Relaxed surfaces of N5Ti4Al (R-3m)

Miller indices refer to the conventional cell with roughly a = 2.9 Å, c = 72.0 Å. A slab's termination, or an adsorbate's site, needn't be the most stable one. Unless it was free, the lattice is the bulk crystal's, which may come from another functional.

A (0 1 -1 20) slab (10 Al, 50 N and 40 Ti atoms), relaxed in LDA:
100
Lattice="2.9278 0 0 0 29.347 0 0 0 23.1384" pbc="T T F"
N 0 0.149 7.288
N 0 3.157 7.298
N 0 20.623 7.337
N 0 23.573 7.318
N 0 26.55 7.286
N 0 14.695 7.372
N 0 17.658 7.367
Ti 1.464 28.017 7.444
Ti 1.464 1.669 7.46
Ti 1.464 4.549 7.542
N 0 6.096 7.534
N 0 11.679 7.471
Ti 1.464 16.18 7.539
Ti 1.464 19.138 7.517
Ti 1.464 22.1 7.491
Ti 1.464 25.064 7.468
Al 1.464 7.474 7.633
N 0 8.875 7.565
Al 1.464 10.3 7.612
Ti 1.464 13.251 7.567
Ti 0 0.176 9.433
N 1.464 1.622 9.417
Ti 0 3.058 9.442
N 1.464 25.07 9.448
Ti 0 26.535 9.428
N 1.464 28.027 9.415
N 1.464 4.621 9.535
N 1.464 13.255 9.543
Ti 0 14.7 9.523
N 1.464 16.205 9.511
Ti 0 17.699 9.509
N 1.464 19.16 9.495
Ti 0 20.624 9.48
N 1.464 22.117 9.465
Ti 0 23.608 9.458
Al 0 6.035 9.561
N 1.464 7.438 9.598
Al 0 8.887 9.59
N 1.464 10.267 9.571
Ti 0 11.829 9.577
Ti 1.464 1.606 11.444
N 0 0.165 11.5
N 0 23.608 11.545
Ti 1.464 25.079 11.523
N 0 26.553 11.52
Ti 1.464 28.041 11.53
N 0 3.16 11.559
Al 1.464 4.54 11.553
N 0 5.98 11.569
Al 1.464 7.42 11.586
N 0 8.801 11.579
N 0 11.795 11.638
Ti 1.464 13.267 11.609
N 0 14.755 11.619
Ti 1.464 16.228 11.615
N 0 17.699 11.593
Ti 1.464 19.171 11.575
N 0 20.654 11.569
Ti 1.464 22.136 11.564
Ti 1.464 10.354 11.695
Al 0 3.074 13.549
N 1.464 4.523 13.541
Ti 0 0.131 13.561
N 1.464 1.693 13.568
Al 0 5.926 13.578
N 1.464 7.339 13.604
N 1.464 22.148 13.643
Ti 0 23.608 13.629
N 1.464 25.102 13.627
Ti 0 26.608 13.615
N 1.464 28.052 13.596
Ti 0 8.902 13.697
N 1.464 10.338 13.722
Ti 0 11.784 13.706
N 1.464 13.281 13.723
Ti 0 14.772 13.71
N 1.464 16.238 13.691
Ti 0 17.699 13.68
N 1.464 19.19 13.673
Ti 0 20.684 13.659
Al 1.464 1.66 15.527
Al 1.464 4.487 15.506
N 0 3.085 15.574
N 0 5.864 15.604
Ti 1.464 7.412 15.596
Ti 1.464 19.207 15.647
Ti 1.464 22.169 15.622
Ti 1.464 25.128 15.6
Ti 1.464 28.056 15.571
N 0 0.281 15.667
Ti 1.464 10.291 15.679
Ti 1.464 13.29 15.694
Ti 1.464 16.243 15.671
N 0 8.803 15.841
N 0 17.734 15.821
N 0 20.684 15.801
N 0 23.649 15.771
N 0 26.612 15.767
N 0 11.811 15.851
N 0 14.757 15.852
